Relaxed point defects in GeSn2O6 (P42/mnm)

Each is one defect in a periodic cell, named by the atoms that it adds and removes. Nearby atoms may have rearranged, and its site needn't be the most stable one. Unless it was free, the lattice is the bulk crystal's, which may come from another functional.

One O vacancy (Ge10O59Sn20, charge +2), loosely relaxed in r2SCAN+rVV10:
89
Lattice="0 4.6323 9.2562 9.2646 4.6323 0 -4.6323 9.2646 0" pbc="T T T"
O 3.242 3.238 0.001
O -1.36 3.314 0.002
Ge 0.009 4.629 0.004
O 6.034 5.959 -0.001
O -1.331 7.866 0.011
Ge -0.029 9.234 0.001
O 1.277 10.599 -0.001
O 5.965 10.621 0.009
Ge 4.438 13.695 0.006
O 0.864 3.668 1.432
O 5.454 3.718 1.446
O 3.747 5.474 1.44
O 8.489 5.556 1.385
O 5.496 8.385 1.439
O -3.724 8.452 1.391
O -0.985 10.107 1.432
O 3.743 10.131 1.442
O -0.841 5.485 1.462
Sn -2.31 6.922 1.545
Sn 2.308 6.953 1.52
Sn 6.973 6.98 1.533
O 0.851 8.41 1.459
Sn 2.248 11.508 1.566
Sn 2.454 2.453 1.671
Sn 0.011 4.621 3.107
Sn 4.689 4.681 3.099
O 3.189 7.817 3.148
Sn -0.035 9.253 3.102
Sn 4.633 9.262 3.078
O 3.173 12.473 3.135
Sn 4.652 13.911 3.08
O 1.458 6.049 3.15
O 6.126 6.088 3.158
O -1.458 7.816 3.171
O 7.849 7.82 3.177
O -3.165 10.743 3.176
O 1.406 10.695 3.206
O 6.079 10.708 3.176
O -1.39 12.507 3.29
O -0.944 5.603 4.644
O 3.68 5.617 4.625
Ge 2.316 6.945 4.576
Ge -2.305 6.952 4.628
Ge 6.974 6.972 4.631
O 0.956 8.278 4.615
O 5.627 8.318 4.614
O -0.982 10.219 4.645
O 3.689 10.262 4.605
Ge 2.326 11.592 4.624
O 0.98 12.938 4.634
O 5.602 12.938 4.621
O 3.684 14.876 4.622
O 0.973 3.673 4.659
Ge -2.325 11.57 4.683
O 6.047 6.064 6.042
O 3.233 7.887 5.972
O 1.484 6.101 6.085
O -1.428 7.821 6.08
O 7.822 7.833 6.122
Sn 4.674 9.318 6.141
O -3.208 10.712 6.113
O 1.457 10.688 6.078
O 6.117 10.717 6.098
O -1.458 12.444 6.114
O 3.191 12.447 6.078
Sn 0.022 4.655 6.193
Sn 0.016 9.251 6.163
Sn -0.026 13.876 6.156
Sn 4.624 13.892 6.166
Sn 2.457 7.08 7.59
Sn -2.31 11.555 7.741
Sn 2.307 11.581 7.706
Sn 6.97 11.613 7.724
Sn 2.243 16.142 7.687
O 0.863 8.292 7.831
O 5.45 8.351 7.798
O -0.845 10.114 7.804
O 3.746 10.108 7.807
O 0.854 13.039 7.798
O 5.495 13.019 7.808
O -0.976 14.739 7.825
O 3.739 14.763 7.807
O -0.78 5.558 7.88
O -3.716 13.096 7.883
O 1.36 10.59 9.248
O 3.265 12.538 9.244
Ge 4.667 9.296 9.251
Ge 4.616 13.887 9.251
O 3.158 17.098 9.254

One O vacancy (Ge10O59Sn20, charge +1, atomic moments summing to 0.7 μB), loosely relaxed in r2SCAN+rVV10:
89
Lattice="0 4.6323 9.2562 9.2646 4.6323 0 -4.6323 9.2646 0" pbc="T T T"
O -1.372 3.317 0.001
O 3.319 3.314 0.001
Ge -0.004 4.646 0.003
O 1.362 5.972 0
O 6.035 5.972 -0.001
O -1.332 7.869 0.001
Ge -0.007 9.226 0.001
O 1.307 10.598 -0.001
O 5.96 10.629 0.002
O 3.197 12.474 -0.001
Ge 4.467 13.733 0.001
O 0.85 3.721 1.435
O 3.782 5.519 1.449
O 8.47 5.551 1.396
O 5.497 8.393 1.447
O -3.723 8.454 1.396
O -0.923 10.095 1.437
Sn 2.361 2.357 1.54
O 5.509 3.753 1.454
O -0.861 5.504 1.46
Sn -2.316 6.936 1.539
Sn 2.323 6.948 1.539
Sn 6.962 6.976 1.536
O 0.872 8.392 1.461
O 3.746 10.135 1.45
Sn 2.258 11.522 1.563
Sn 0.012 4.63 3.097
Sn 4.651 4.649 3.089
Sn -0.021 9.247 3.099
Sn 4.629 9.263 3.087
O 3.186 12.458 3.148
Sn 4.644 13.905 3.082
O 3.201 3.199 3.183
O 1.458 6.063 3.174
O 6.106 6.076 3.163
O -1.46 7.816 3.175
O 3.188 7.821 3.181
O 7.837 7.825 3.177
O -3.179 10.718 3.168
O 1.422 10.692 3.204
O 6.067 10.713 3.173
O 0.97 3.669 4.641
O -0.957 5.598 4.635
O 3.674 5.6 4.628
Ge -2.315 6.946 4.629
Ge 2.32 6.946 4.625
Ge 6.962 6.96 4.624
O 0.959 8.283 4.628
O 5.611 8.305 4.624
O -0.975 10.222 4.636
O 3.678 10.242 4.623
Ge -2.319 11.575 4.634
Ge 2.324 11.586 4.63
O 0.966 12.925 4.624
O 5.596 12.933 4.624
O 3.674 14.869 4.62
O 6.058 6.062 6.047
O 1.461 6.082 6.092
O -1.437 7.822 6.076
O 3.199 7.837 6.076
O 7.827 7.822 6.107
O -3.205 10.717 6.089
O 1.457 10.696 6.082
O 6.102 10.704 6.091
O -1.457 12.446 6.084
O 3.188 12.457 6.075
Sn 0.013 4.646 6.178
Sn 0.01 9.26 6.168
Sn 4.648 9.281 6.161
Sn -0.014 13.875 6.159
Sn 4.627 13.899 6.164
Sn 2.364 6.987 7.719
Sn -2.315 11.566 7.722
Sn 2.322 11.578 7.715
Sn 6.961 11.608 7.718
Sn 2.258 16.156 7.691
O 0.848 8.347 7.827
O 5.509 8.387 7.797
O -0.863 10.133 7.802
O 3.783 10.151 7.805
O 0.875 13.024 7.798
O 5.496 13.026 7.806
O -0.914 14.727 7.819
O 3.744 14.767 7.804
O -0.792 5.555 7.862
O -3.72 13.09 7.864
Ge 4.675 9.298 9.255
O 3.272 12.548 9.255
Ge 4.619 13.893 9.254

One Ge vacancy (Ge9O60Sn20, charge -4), loosely relaxed in r2SCAN+rVV10:
89
Lattice="0 4.6323 9.2562 9.2646 4.6323 0 -4.6323 9.2646 0" pbc="T T T"
O 1.409 1.443 0.006
O 3.322 3.338 0.003
O -1.39 3.353 0.005
Ge -0.023 4.646 0.015
Ge 4.658 4.641 0.002
O 1.356 5.992 0
O 5.932 6.019 0.005
O 3.278 7.904 0
Sn 2.284 2.307 1.517
O 0.87 3.821 1.485
O 5.503 3.772 1.472
O -0.863 5.543 1.472
O 3.76 5.529 1.467
Sn 2.315 6.943 1.547
Sn -2.335 6.964 1.543
O 5.5 8.346 1.452
O 0.879 8.369 1.461
O -0.865 10.126 1.468
O 3.763 10.077 1.461
Sn 2.355 11.595 1.51
O 8.329 5.579 1.575
Sn 6.975 6.931 1.551
O -3.702 8.304 1.571
Sn 4.638 13.897 2.978
Sn 4.632 4.637 3.09
Sn -0.028 4.655 3.137
Sn 4.664 9.238 3.09
Sn 0.007 9.256 3.085
O 1.448 10.7 3.149
O 3.187 3.207 3.153
O 1.443 6.089 3.196
O 6.01 6.123 3.221
O -1.372 7.769 3.206
O 3.189 7.817 3.193
O 7.757 7.894 3.22
O 6.141 10.619 3.204
O -3.172 10.726 3.192
O 3.181 12.433 3.192
O 0.967 3.68 4.639
O 3.661 5.594 4.637
Ge -2.315 6.948 4.629
Ge 6.959 6.932 4.646
O 0.984 8.328 4.643
O 3.65 10.2 4.614
O -0.929 10.254 4.596
Ge -2.325 11.596 4.611
Ge 2.321 11.572 4.602
O 0.973 12.934 4.62
O 5.583 12.912 4.579
O 3.667 14.848 4.618
O -0.948 5.617 4.678
Ge 2.313 6.956 4.655
O 5.563 8.274 4.662
O -3.123 10.634 6.037
O -1.376 12.406 6.036
O 1.453 6.096 6.066
O 3.186 7.828 6.108
O 7.807 7.802 6.064
O -1.505 7.908 6.053
O 1.445 10.711 6.064
O 6.005 10.76 6.05
O 3.191 12.439 6.061
Sn 4.662 13.873 6.12
O 1.447 15.321 6.104
Sn -0.03 9.291 6.167
Sn 4.628 9.273 6.173
Sn 0.003 13.89 6.167
Sn -0.004 4.631 6.28
Sn 2.281 6.935 7.748
O 8.33 10.219 7.686
Sn -2.342 11.597 7.705
Sn 2.32 11.585 7.709
Sn 6.968 11.564 7.714
O -3.695 12.949 7.682
Sn 2.351 16.221 7.74
O 5.499 8.402 7.789
O 0.871 8.451 7.795
O -0.866 10.182 7.805
O 3.754 10.158 7.796
O 0.874 12.999 7.791
O 5.498 12.985 7.785
O 3.763 14.706 7.772
O -0.868 14.757 7.785
Ge 4.657 13.882 9.241
O -1.298 12.51 9.252
Ge -0.023 13.888 9.255
O 1.312 15.19 9.255
O 6.025 15.174 9.252
O 3.226 17.084 9.251

One Ge vacancy (Ge9O60Sn20, charge -3, atomic moments summing to 0.8 μB), loosely relaxed in r2SCAN+rVV10:
89
Lattice="0 4.6323 9.2562 9.2646 4.6323 0 -4.6323 9.2646 0" pbc="T T T"
O 1.391 1.413 0.004
O -1.386 3.345 0.005
O 3.315 3.324 0.002
Ge -0.021 4.647 0.014
Ge 4.65 4.643 0.002
O 1.356 5.988 0
O 5.937 6.016 0.004
O 3.278 7.907 0
Ge -0.016 9.253 -0.001
Sn 2.297 2.316 1.526
O 0.869 3.803 1.476
O 5.508 3.77 1.462
O -0.861 5.535 1.472
O 3.759 5.521 1.464
O 8.339 5.569 1.548
Sn 2.315 6.944 1.546
Sn -2.33 6.957 1.542
O -3.708 8.318 1.542
O 0.88 8.377 1.46
O 5.498 8.354 1.452
O -0.872 10.127 1.459
O 3.764 10.096 1.453
Sn 2.339 11.584 1.52
Sn 6.971 6.935 1.55
Sn 4.636 13.897 2.988
Sn 4.634 4.638 3.09
Sn -0.022 4.651 3.134
Sn 4.658 9.243 3.089
Sn 0.003 9.255 3.086
O 3.19 3.205 3.159
O 1.444 6.085 3.192
O 6.02 6.116 3.212
O -1.385 7.777 3.2
O 3.189 7.819 3.188
O 7.769 7.883 3.213
O 6.13 10.633 3.199
O -3.174 10.723 3.186
O 1.443 10.7 3.157
O 3.18 12.435 3.185
O 0.967 3.677 4.642
O 3.661 5.593 4.636
Ge -2.315 6.948 4.629
Ge 6.958 6.936 4.641
Ge 2.314 6.954 4.648
O 0.981 8.321 4.642
O -0.936 10.249 4.601
O 3.653 10.206 4.615
Ge -2.324 11.593 4.616
Ge 2.32 11.574 4.609
O 0.973 12.935 4.621
O 5.584 12.915 4.581
O 3.667 14.851 4.615
O -0.949 5.613 4.675
O 5.57 8.28 4.656
O -3.135 10.645 6.044
O -1.386 12.412 6.045
O 1.454 6.093 6.072
O 3.191 7.828 6.1
O 7.808 7.805 6.071
O -1.495 7.895 6.058
O 1.445 10.709 6.069
O 6.019 10.752 6.057
O 3.191 12.443 6.065
Sn 4.656 13.877 6.123
O 1.444 15.323 6.097
Sn -0.024 9.285 6.168
Sn 4.631 9.274 6.171
Sn 0.001 13.89 6.167
Sn -0.002 4.631 6.269
Sn 2.295 6.944 7.738
O 8.34 10.208 7.716
Sn -2.337 11.593 7.706
Sn 2.32 11.584 7.711
Sn 6.963 11.572 7.715
O -3.705 12.96 7.709
Sn 2.338 16.212 7.731
O 0.87 8.432 7.803
O 5.506 8.401 7.798
O -0.864 10.174 7.805
O 3.754 10.151 7.797
O 0.875 13.007 7.793
O 5.495 12.993 7.785
O 3.764 14.725 7.781
O -0.873 14.758 7.795
Ge 4.655 13.882 9.242
O -1.304 12.512 9.253
O 1.32 15.204 9.255
O 6.021 15.183 9.252
O 3.243 17.114 9.253

One Sn vacancy (Ge10O60Sn19, charge -4), loosely relaxed in r2SCAN+rVV10:
89
Lattice="0 4.6323 9.2562 9.2646 4.6323 0 -4.6323 9.2646 0" pbc="T T T"
Ge 4.619 4.607 0.009
Ge -0.027 4.668 0.008
Ge 0.015 9.271 0.01
O 3.256 3.267 0.065
O 1.371 10.609 0.053
Ge 4.622 13.904 0.112
O 5.521 3.766 1.444
O 8.375 5.529 1.393
O -0.872 5.569 1.443
O 5.51 8.338 1.405
O -3.749 8.374 1.379
O -0.892 10.116 1.443
O 3.786 10.106 1.409
O 0.851 3.794 1.452
O 3.751 5.505 1.452
Sn 2.322 6.947 1.532
Sn 6.999 6.883 1.548
Sn -2.374 7.021 1.543
O 0.879 8.379 1.452
Sn 2.211 2.239 1.614
Sn 2.418 11.645 1.598
Sn 4.673 9.247 3.05
Sn 4.658 4.624 3.087
Sn -0.041 4.652 3.093
Sn -0.023 9.267 3.09
O 3.209 3.225 3.168
O 1.44 6.079 3.174
O 6.001 6.129 3.175
O -1.37 7.767 3.172
O 3.193 7.818 3.169
O 7.748 7.9 3.172
O 6.15 10.629 3.162
O 1.422 10.667 3.16
O 3.188 12.435 3.234
O -3.192 10.725 3.252
O -0.946 5.623 4.648
O 3.649 5.602 4.627
Ge 2.313 6.945 4.634
Ge 6.959 6.937 4.642
O 0.984 8.295 4.63
O 5.576 8.272 4.622
O 3.687 10.168 4.622
Ge -2.355 11.576 4.599
Ge 2.358 11.583 4.584
Ge 6.941 11.593 4.637
O 5.689 12.837 4.649
O 0.945 3.726 4.65
O -0.937 10.232 4.651
O 0.943 12.93 4.652
O 3.575 14.951 4.661
Sn 4.639 13.893 5.916
O 1.449 6.089 6.104
O 5.984 6.125 6.118
O -1.359 7.773 6.118
O 3.188 7.818 6.094
O 7.742 7.901 6.128
O 6.138 10.619 6.115
O -3.182 10.72 6.075
O 1.461 10.696 6.063
O 3.2 12.425 6.062
O -1.457 12.467 6.071
Sn -0.028 4.653 6.208
Sn 4.661 9.239 6.166
Sn 0.011 9.264 6.169
Sn -0.017 13.898 6.167
Sn -2.343 11.594 7.708
Sn 2.335 11.584 7.688
Sn 6.942 11.587 7.726
O 5.488 13.009 7.717
O 3.772 14.733 7.735
Sn 2.324 16.163 7.736
Sn 2.325 6.969 7.752
O 5.463 8.336 7.83
O 0.891 8.426 7.821
O 3.731 10.093 7.796
O -0.854 10.175 7.787
O 8.4 10.164 7.834
O -3.762 13.037 7.804
O 0.899 13.042 7.796
O -0.866 14.778 7.817
O 1.358 6.007 9.242
O -1.384 7.98 9.243
O 1.356 10.633 9.241
O 5.929 10.624 9.232
O -1.304 12.529 9.222
O 3.284 12.53 9.234
Ge 4.663 13.872 9.178
O 6.021 15.196 9.225
O 3.27 17.157 9.229

One Sn vacancy (Ge10O60Sn19, charge -3, atomic moments summing to 0.8 μB), loosely relaxed in r2SCAN+rVV10:
89
Lattice="0 4.6323 9.2562 9.2646 4.6323 0 -4.6323 9.2646 0" pbc="T T T"
Ge 4.621 4.607 0.009
Ge -0.023 4.662 0.007
Ge 0.014 9.274 0.01
O 3.26 3.264 0.062
O 1.37 10.616 0.051
Ge 4.622 13.903 0.097
O 8.375 5.519 1.402
O -0.874 5.561 1.444
O 5.509 8.344 1.409
O -3.758 8.376 1.39
O 3.785 10.115 1.417
O 0.852 3.784 1.455
O 5.522 3.767 1.452
O 3.751 5.503 1.45
Sn 2.321 6.947 1.535
Sn 6.994 6.89 1.548
Sn -2.367 7.016 1.543
O 0.881 8.383 1.452
O -0.892 10.117 1.45
Sn 2.218 2.24 1.606
Sn 2.414 11.646 1.593
Sn 4.645 4.627 3.088
Sn -0.036 4.651 3.091
Sn 4.668 9.246 3.053
Sn -0.009 9.266 3.089
O 3.2 3.212 3.168
O 1.44 6.08 3.176
O 6.009 6.121 3.179
O -1.377 7.776 3.176
O 3.193 7.817 3.171
O 7.758 7.889 3.175
O 6.14 10.639 3.166
O 1.433 10.682 3.16
O 3.207 12.452 3.246
O -3.205 10.704 3.258
O 0.95 3.711 4.641
O -0.946 5.615 4.648
O 3.649 5.598 4.629
Ge -2.312 6.948 4.63
Ge 2.314 6.945 4.635
Ge 6.948 6.948 4.637
O 0.984 8.299 4.632
O 5.577 8.281 4.625
O -0.939 10.233 4.642
O 3.682 10.18 4.618
Ge -2.346 11.577 4.608
Ge 2.349 11.58 4.596
O 0.947 12.929 4.643
O 5.677 12.851 4.62
O 3.587 14.941 4.638
Sn 4.637 13.896 5.948
O 1.448 6.087 6.102
O 6.004 6.112 6.106
O -1.383 7.789 6.104
O 3.189 7.818 6.092
O 7.759 7.881 6.116
O 6.12 10.642 6.102
O -3.184 10.712 6.073
O 1.459 10.702 6.068
O 3.201 12.434 6.062
O -1.454 12.461 6.074
Sn -0.019 4.646 6.201
Sn 4.652 9.244 6.166
Sn 0.011 9.265 6.169
Sn -0.015 13.896 6.167
Sn 2.325 6.967 7.749
Sn -2.34 11.59 7.712
Sn 2.333 11.586 7.696
Sn 6.943 11.586 7.724
O 5.489 13.013 7.72
O 3.771 14.738 7.739
Sn 2.321 16.169 7.734
O 5.47 8.345 7.824
O 0.886 8.419 7.819
O 3.734 10.099 7.799
O -0.858 10.168 7.789
O 8.398 10.157 7.826
O -3.763 13.033 7.804
O 0.899 13.044 7.798
O -0.865 14.778 7.815
O 1.354 5.999 9.245
O -1.379 7.968 9.245
O 1.355 10.63 9.244
O 5.938 10.621 9.235
O -1.31 12.533 9.228
O 3.285 12.534 9.239
Ge 4.659 13.876 9.186
O 6.014 15.204 9.232
O 3.273 17.162 9.232

One interstitial O atom (Ge10O61Sn20, charge -2), loosely relaxed in r2SCAN+rVV10:
91
Lattice="0 4.6323 9.2562 9.2646 4.6323 0 -4.6323 9.2646 0" pbc="T T T"
O -1.382 3.255 0.011
Ge 4.6 9.268 0.002
O 5.959 10.602 0.009
O 3.277 12.468 0.008
O 5.799 4.137 1.312
O -1.214 9.722 1.306
O 0.889 3.706 1.4
O 3.704 5.441 1.433
O 8.362 5.486 1.428
O -3.775 8.363 1.427
O 0.873 8.408 1.427
O 3.685 10.142 1.402
O -0.875 5.465 1.452
Sn 2.287 6.923 1.544
Sn 6.856 6.87 1.533
Sn -2.271 6.975 1.527
O 5.46 8.387 1.455
Sn 2.479 2.286 1.563
Sn 2.092 11.564 1.571
O -0.019 11.558 2.286
Sn 4.602 4.411 3.018
Sn -0.023 9.436 3.017
Sn 0.022 4.541 3.06
O 7.775 7.774 3.138
Sn 4.553 9.306 3.059
O 6.065 10.704 3.129
Sn 4.607 13.873 3.055
O 1.408 6.047 3.17
O 6.013 6.008 3.193
O -1.439 7.842 3.185
O 3.173 7.799 3.169
O -3.173 10.657 3.158
O 3.119 12.457 3.161
O 2.772 3.481 3.27
O 1.811 10.365 3.279
O -0.986 5.565 4.582
O 3.681 5.59 4.585
Ge 2.292 6.924 4.609
Ge 6.891 6.918 4.599
O 0.901 8.255 4.584
O 5.567 8.283 4.579
O -0.97 10.29 4.629
Ge 2.355 11.523 4.633
Ge -2.403 11.592 4.626
Ge 6.946 11.559 4.584
O 0.924 12.825 4.632
O 5.551 12.894 4.607
O 3.646 14.849 4.607
O 0.775 3.562 4.69
O 3.811 10.295 4.687
O -1.458 7.82 6.036
O 1.413 6.041 6.061
O 3.167 7.801 6.069
O 7.74 7.814 6.073
Sn 0.004 9.234 6.117
O 1.474 10.644 6.078
O -3.221 10.653 6.056
O 6.112 10.684 6.068
O 3.153 12.449 6.083
O -1.522 12.451 6.075
Sn -0.047 13.878 6.114
Sn 4.59 13.874 6.14
O 1.414 15.311 6.076
Sn -0.08 4.632 6.169
Sn 4.667 9.22 6.154
Sn 2.283 6.91 7.716
Sn -2.369 11.506 7.687
Sn 2.292 11.551 7.713
Sn 6.947 11.63 7.684
O 0.861 13.002 7.748
Sn 2.3 16.191 7.727
O 0.861 8.368 7.779
O 5.529 8.409 7.793
O -0.911 10.055 7.761
O 3.729 10.106 7.764
O 8.338 10.121 7.812
O -3.788 13.004 7.79
O 5.498 13.068 7.776
O -0.937 14.698 7.764
O 3.718 14.737 7.786
O 3.336 7.877 9.211
Ge -0.02 9.213 9.246
Ge 4.637 9.315 9.218
O 1.314 10.604 9.242
O 5.868 10.771 9.157
O -1.286 12.352 9.154
O 3.269 12.506 9.242
Ge -0.055 13.806 9.201
O 1.245 15.231 9.213
O 1.301 6.007 9.254
Ge 4.607 18.5 9.251

One interstitial O atom (Ge10O61Sn20, charge -1, atomic moments summing to 0.9 μB), loosely relaxed in r2SCAN+rVV10:
91
Lattice="0 4.6323 9.2562 9.2646 4.6323 0 -4.6323 9.2646 0" pbc="T T T"
O 3.317 3.217 0.01
O 5.712 4.052 1.313
O -1.162 9.877 1.343
O 0.838 3.733 1.411
O -0.905 5.484 1.435
O 3.705 5.463 1.441
O 8.344 5.482 1.418
O -3.79 8.381 1.422
O 0.855 8.413 1.426
O 5.469 8.396 1.447
O 3.705 10.132 1.415
Sn 2.266 2.26 1.51
Sn 2.286 6.931 1.542
Sn 6.872 6.901 1.515
Sn -2.32 6.963 1.518
Sn 2.198 11.552 1.532
O 0.382 11.393 2.502
Sn 4.645 4.476 3.03
Sn -0.03 9.343 3.038
Sn -0.031 4.592 3.06
O 7.785 7.779 3.14
Sn 4.576 9.282 3.072
O 6.057 10.7 3.137
Sn 4.578 13.865 3.057
O 2.962 3.301 3.153
O 1.406 6.046 3.158
O 6.025 6.033 3.172
O -1.464 7.828 3.166
O 3.163 7.805 3.175
O -3.237 10.671 3.165
O 3.112 12.437 3.16
O 1.854 10.286 3.379
O 0.873 3.628 4.63
O -0.997 5.575 4.597
O 3.654 5.554 4.571
Ge 2.285 6.91 4.606
Ge 6.901 6.921 4.597
O 0.876 8.217 4.602
O 5.577 8.283 4.589
O -0.987 10.252 4.614
Ge -2.377 11.578 4.603
Ge 6.926 11.568 4.593
O 0.953 12.865 4.643
O 5.545 12.903 4.602
O 3.622 14.831 4.607
O 3.81 10.294 4.685
Ge 2.355 11.548 4.666
O -1.474 7.829 6.04
O -3.23 10.685 6.044
O 1.423 6.041 6.066
O 6.03 6.063 6.063
O 3.171 7.801 6.05
O 7.776 7.796 6.057
Sn -0.006 9.239 6.124
O 1.455 10.662 6.09
O 6.091 10.691 6.068
O -1.499 12.441 6.051
O 3.167 12.448 6.102
Sn -0.046 13.882 6.124
Sn 4.6 13.887 6.144
Sn -0.054 4.621 6.153
Sn 4.659 9.226 6.159
Sn 2.297 6.939 7.7
Sn -2.36 11.535 7.681
Sn 2.278 11.562 7.725
Sn 6.939 11.613 7.681
Sn 2.288 16.192 7.704
O 0.863 8.385 7.785
O 5.504 8.398 7.794
O -0.911 10.087 7.762
O 3.698 10.088 7.776
O 8.323 10.102 7.788
O -3.794 13.002 7.78
O 0.842 13.01 7.766
O 5.498 13.063 7.777
O -0.938 14.722 7.765
O 3.713 14.741 7.785
O 1.261 5.998 9.203
O -1.38 7.895 9.247
Ge -0.04 9.243 9.235
Ge 9.214 9.231 9.229
Ge 4.608 9.308 9.225
O 5.879 10.742 9.168
O -1.337 12.431 9.183
O 3.265 12.515 9.247
Ge -0.064 13.852 9.214
Ge 4.604 13.895 9.245
O 1.261 15.237 9.208
O 5.949 15.244 9.245
O 3.274 17.109 9.242
O 1.303 10.612 9.253

One interstitial Ge atom (Ge11O60Sn20, charge +4), loosely relaxed in r2SCAN+rVV10:
91
Lattice="0 4.6323 9.2562 9.2646 4.6323 0 -4.6323 9.2646 0" pbc="T T T"
O -1.274 3.228 -0.001
O 6.018 6.025 0
O -1.337 7.756 0
Ge 4.557 9.249 -0.001
O -3.579 8.553 1.289
O -1.048 9.987 1.287
O 0.917 3.847 1.449
O -0.905 5.436 1.449
O 3.756 5.44 1.439
O 5.523 8.469 1.441
O 5.577 3.798 1.453
O 8.336 5.483 1.485
Sn 2.342 6.885 1.542
O 0.937 8.425 1.481
O 3.702 10.106 1.457
Sn 2.395 2.539 1.594
Sn -2.391 6.739 1.599
Sn 6.936 7.024 1.55
Sn 2.324 11.584 1.593
Sn 0.002 4.64 3.113
Sn 4.704 4.674 3.096
O -1.472 7.785 3.115
Sn -0.028 9.217 3.108
Sn 4.581 9.234 3.104
O -3.171 10.784 3.115
Sn 4.671 13.952 3.11
O 1.42 6.088 3.176
O 6.058 6.156 3.171
O 3.223 7.746 3.167
O 7.877 7.806 3.179
O 1.367 10.726 3.164
O 5.981 10.727 3.24
O -1.33 12.448 3.231
O 3.267 12.436 3.17
O 1.03 3.718 4.641
O 3.638 5.543 4.638
O -0.972 5.613 4.633
Ge 2.329 6.928 4.614
Ge -2.315 6.978 4.64
Ge 6.958 6.973 4.625
O 0.988 8.293 4.621
O 5.663 8.354 4.625
O -1.016 10.188 4.61
O 3.61 10.188 4.627
Ge -2.309 11.585 4.624
Ge 2.317 11.569 4.625
O 1.022 12.96 4.627
O 5.639 12.996 4.615
O 3.624 14.847 4.619
O 3.296 7.812 6.014
O -3.289 10.726 6.019
Sn 0.043 4.684 6.147
O 1.484 6.121 6.136
O 6.01 6.104 6.08
O -1.407 7.82 6.076
O 7.908 7.811 6.087
Sn 0.012 9.268 6.139
Sn 4.691 9.309 6.147
O 1.397 10.739 6.073
O 6.054 10.792 6.084
O -1.445 12.388 6.134
O 3.215 12.389 6.079
Sn -0.021 13.85 6.139
Sn 4.57 13.872 6.153
Sn 2.399 7.166 7.653
Sn -2.382 11.37 7.656
Sn 2.342 11.517 7.702
Sn 6.931 11.658 7.708
Sn 2.318 16.22 7.659
O 5.572 8.435 7.793
O 0.918 8.472 7.803
O -0.905 10.06 7.801
O 3.754 10.074 7.812
O 8.338 10.118 7.769
O 0.942 13.06 7.768
O 5.518 13.103 7.811
O 3.698 14.743 7.799
O -3.573 13.182 7.962
O -1.044 14.616 7.965
O 1.347 6.151 9.253
O 3.405 7.88 9.253
Ge 0.005 9.27 9.254
Ge 4.72 9.292 9.253
Ge 8.918 9.282 9.255
O 1.286 10.68 9.251
O 3.262 12.513 9.252
Ge -2.313 13.901 9.255
Ge 0.351 13.894 9.252
O 5.87 15.293 9.254
O 1.341 15.359 9.255
O 3.299 17.08 9.253

One interstitial Ge atom (Ge11O60Sn20, charge +2), loosely relaxed in r2SCAN+rVV10:
91
Lattice="0 4.6323 9.2562 9.2646 4.6323 0 -4.6323 9.2646 0" pbc="T T T"
Ge 0.012 0.027 0.002
O 1.678 1.199 0.002
O 3.281 3.291 0.004
Ge -0.103 4.706 0.006
O -1.602 7.814 0.006
Ge -1.124 9.54 0
O 5.937 10.542 0.005
O 0.784 3.813 1.429
O 3.815 5.502 1.41
O 8.508 5.64 1.418
O 5.357 8.288 1.409
O 5.496 3.729 1.451
O -0.906 5.563 1.472
Sn 6.934 6.965 1.526
O -3.797 8.403 1.47
O 3.761 10.163 1.455
Sn 2.263 2.509 1.622
Sn 2.318 6.787 1.609
Sn -2.45 6.877 1.595
Sn 2.419 11.695 1.574
O 0.976 8.299 1.678
O -1.029 10.263 1.683
Sn 4.669 4.645 3.09
Sn -0.078 4.654 3.124
Sn 4.585 9.215 3.08
Sn -0.025 9.286 3.147
O 1.46 10.725 3.133
Sn 4.649 13.982 3.1
O 3.146 3.316 3.235
O 1.439 5.997 3.229
O 6.107 6.058 3.154
O -1.502 7.84 3.158
O 3.18 7.768 3.179
O 7.773 7.848 3.164
O 6.037 10.652 3.223
O -3.252 10.834 3.205
O 3.209 12.529 3.204
O 3.691 5.646 4.61
O -0.985 5.663 4.644
Ge 2.297 6.967 4.627
Ge 6.933 6.951 4.622
O 0.902 8.287 4.642
O 5.576 8.271 4.608
O 3.67 10.228 4.593
O -1.002 10.287 4.636
Ge 2.313 11.56 4.594
Ge 6.924 11.615 4.63
O 0.962 12.913 4.614
O 5.582 12.95 4.611
O 3.644 14.881 4.643
O 0.921 3.706 4.658
Ge -2.354 11.64 4.656
O 3.152 7.936 6.025
O 7.82 7.915 6.03
O 1.445 10.62 6.014
O -3.247 10.672 6.048
O 3.214 12.365 6.047
O 1.415 6.161 6.073
O -1.512 7.875 6.097
Sn 4.667 9.28 6.128
O 6.083 10.717 6.088
O -1.497 12.476 6.117
Sn -0.014 13.914 6.106
O 1.464 15.359 6.095
Sn 0.005 4.719 6.172
Sn -0.076 9.291 6.159
Sn 4.579 13.85 6.153
O 3.62 5.635 7.579
Sn 2.274 7.142 7.644
Sn 2.328 11.422 7.628
O 0.993 12.936 7.566
Sn -2.454 11.509 7.677
Sn 6.925 11.599 7.724
Sn 2.415 16.325 7.657
O -0.759 5.65 7.843
O 0.783 8.436 7.839
O 5.496 8.367 7.779
O 3.812 10.126 7.823
O -0.907 10.2 7.799
O 5.353 12.928 7.835
O -3.798 13.038 7.796
O 3.76 14.795 7.783
Ge 4.696 9.228 9.244
O 1.308 10.647 9.248
Ge 4.588 13.911 9.25
O 1.568 15.385 9.246
O 3.291 17.294 9.246
O -1.448 8.006 9.255
O 6.047 10.556 9.252
O 2.911 12.736 9.251
Ge 1.102 13.655 9.253
